Relaxed structures: Pm-3m LaSn3(111) on P63/mmc BN(0001)

1 cell of LaSn3(111) on 7 of BN(0001), with [1-10] along [5-4-10]; the film is strained by −2.1% and −2.1% in the plane and +1.8% along its normal. The learned potential PET-MAD placed the film on the substrate, for up to three pairs of terminations. DFT then relaxed up to 6 Å on each side of the interface, with the rest of the substrate held and the rest of the film rigid, and the same atoms of each slab alone.

The interface (42 B, 5 La, 42 N and 15 Sn atoms), relaxed in r2SCAN+rVV10:
104
Lattice="-1.2511 6.5011 0 -5.0046 -4.3341 0 0 0 44.8" pbc="T T F"
B -4.988 -2.889 6.745
N -4.988 -1.444 6.744
N -2.486 -1.444 6.744
B -3.737 -0.722 6.745
B -1.234 -0.722 6.745
N -3.737 0.723 6.744
N -1.235 0.723 6.744
B -4.988 1.445 6.745
B -2.486 1.445 6.745
N -4.988 2.89 6.744
N -2.486 2.89 6.744
B -3.737 3.612 6.745
B -1.234 3.612 6.745
N -1.235 5.057 6.744
N -5.014 -2.898 10.068
B -5.014 -1.454 10.068
B -2.512 -1.454 10.068
N -3.763 -0.732 10.068
N -1.261 -0.731 10.068
B -3.763 0.713 10.068
B -1.261 0.713 10.068
N -5.014 1.436 10.068
N -2.512 1.436 10.068
B -5.014 2.88 10.068
B -2.512 2.88 10.068
N -3.763 3.603 10.068
N -1.261 3.603 10.068
B -1.261 5.047 10.068
B -5.005 -2.889 13.436
N -5.005 -1.445 13.436
N -2.502 -1.445 13.436
B -3.753 -0.722 13.436
B -1.251 -0.722 13.436
N -3.753 0.722 13.436
N -1.251 0.722 13.436
B -5.005 1.445 13.436
B -2.502 1.445 13.436
N -5.005 2.889 13.436
N -2.502 2.889 13.436
B -3.753 3.612 13.436
B -1.251 3.612 13.436
N -1.251 5.056 13.436
N -5.005 -2.889 16.672
B -5.005 -1.445 16.672
B -2.502 -1.445 16.672
N -3.753 -0.722 16.672
N -1.251 -0.722 16.672
B -3.753 0.722 16.672
B -1.251 0.722 16.672
N -5.005 1.445 16.672
N -2.502 1.445 16.672
B -5.005 2.889 16.672
B -2.502 2.889 16.672
N -3.753 3.612 16.672
N -1.251 3.612 16.672
B -1.251 5.056 16.672
B -5.006 -2.89 19.982
N -5.006 -1.446 19.981
N -2.504 -1.446 19.981
B -3.755 -0.723 19.981
B -1.252 -0.723 19.981
N -3.755 0.721 19.981
N -1.252 0.722 19.981
B -5.006 1.444 19.982
B -2.504 1.444 19.982
N -5.006 2.889 19.981
N -2.504 2.888 19.984
B -3.755 3.611 19.982
B -1.252 3.611 19.982
N -1.252 5.056 19.981
N -5.013 -2.894 23.26
B -5.011 -1.45 23.284
B -2.511 -1.446 23.284
N -3.762 -0.727 23.278
N -1.26 -0.726 23.259
B -3.764 0.716 23.285
B -1.258 0.717 23.274
N -5.014 1.44 23.259
N -2.511 1.441 23.293
B -5.015 2.884 23.273
B -2.511 2.885 23.277
N -3.761 3.607 23.293
N -1.26 3.607 23.291
B -1.26 5.054 23.273
Sn -4.4 -2.533 26.89
Sn -1.882 -0.353 26.922
Sn -5.022 0.738 26.926
La -2.52 2.886 27.029
Sn -2.532 -2.072 29.647
Sn -5.59 -1.017 29.655
Sn -3.147 1.086 29.659
La -5 -4.269 29.852
La -3.741 -0.647 32.52
Sn -1.239 1.52 32.52
Sn -4.367 2.603 32.52
Sn -1.864 4.77 32.52
La -2.495 2.966 35.198
Sn -4.346 -2.381 35.324
Sn -1.936 -0.294 35.322
Sn -4.957 0.757 35.312
La -4.996 -4.256 37.901
Sn -2.562 -2.01 38.098
Sn -5.521 -0.983 38.111
Sn -3.146 1.081 38.106

The strained slab of Pm-3m LaSn3(111) alone (5 La and 15 Sn atoms), relaxed in r2SCAN+rVV10:
20
Lattice="-1.2511 6.5011 0 -5.0046 -4.3341 0 0 0 25.6" pbc="T T F"
Sn -4.399 -2.561 7.131
Sn -1.878 -0.383 7.189
Sn -5.029 0.704 7.18
La -2.522 2.857 7.365
Sn -2.537 -2.1 9.948
Sn -5.574 -1.047 9.946
Sn -3.145 1.052 9.966
La -5.001 -4.304 10.129
La -3.75 -0.689 12.804
Sn -1.248 1.478 12.804
Sn -4.376 2.561 12.804
Sn -1.874 4.728 12.804
La -2.504 2.924 15.482
Sn -4.355 -2.422 15.608
Sn -1.945 -0.336 15.606
Sn -4.966 0.715 15.597
La -5.005 -4.298 18.186
Sn -2.571 -2.053 18.383
Sn -5.53 -1.025 18.395
Sn -3.155 1.039 18.391
